Relaxed crystal structures

MgIn2GeN4 (I-42m), relaxed in r2SCAN:
{"group": "I-42m", "cell": {"a": 4.838, "c": 9.295}, "sites": [["Mg", "2a", 0, 0, 0], ["In", "4d", 0, 0.5, 0.25], ["Ge", "2b", 0, 0, 0.5], ["N", "8i", 0.2295, 0.2295, 0.3891]]}

MgGa35N36 (P3m1), no spin, relaxed in r2SCAN:
{"group": "P3m1", "cell": {"a": 9.559, "c": 10.381}, "sites": [["Mg", "1a", 0, 0, -0.0008], ["Ga", "1b", "1/3", "2/3", -0.0005], ["Ga", "1c", "2/3", "1/3", 0], ["Ga", "6e", 0.3321, -0.0012, -0.0003], ["Ga", "1a", 0, 0, 0.5002], ["Ga", "1b", "1/3", "2/3", 0.5001], ["Ga", "1c", "2/3", "1/3", 0.4999], ["Ga", "6e", 0.3336, 0.0001, 0.5], ["Ga", "3d", 0.1102, 0.8898, 0.2508], ["Ga", "3d", 0.4445, 0.5555, 0.2497], ["Ga", "3d", 0.7779, 0.2221, 0.2496], ["Ga", "3d", 0.1118, 0.8882, 0.7509], ["Ga", "3d", 0.4446, 0.5554, 0.7505], ["Ga", "3d", 0.7778, 0.2222, 0.7502], ["N", "1a", 0, 0, 0.1961], ["N", "1b", "1/3", "2/3", 0.188], ["N", "1c", "2/3", "1/3", 0.1883], ["N", "6e", 0.3333, -0.0001, 0.1886], ["N", "1a", 0, 0, 0.689], ["N", "1b", "1/3", "2/3", 0.6886], ["N", "1c", "2/3", "1/3", 0.6883], ["N", "6e", 0.3343, 0.0005, 0.6877], ["N", "3d", 0.1116, 0.8884, 0.4399], ["N", "3d", 0.4443, 0.5557, 0.4381], ["N", "3d", 0.7777, 0.2223, 0.438], ["N", "3d", 0.1162, 0.8838, 0.9353], ["N", "3d", 0.4445, 0.5555, 0.9385], ["N", "3d", 0.7777, 0.2223, 0.9385]]}
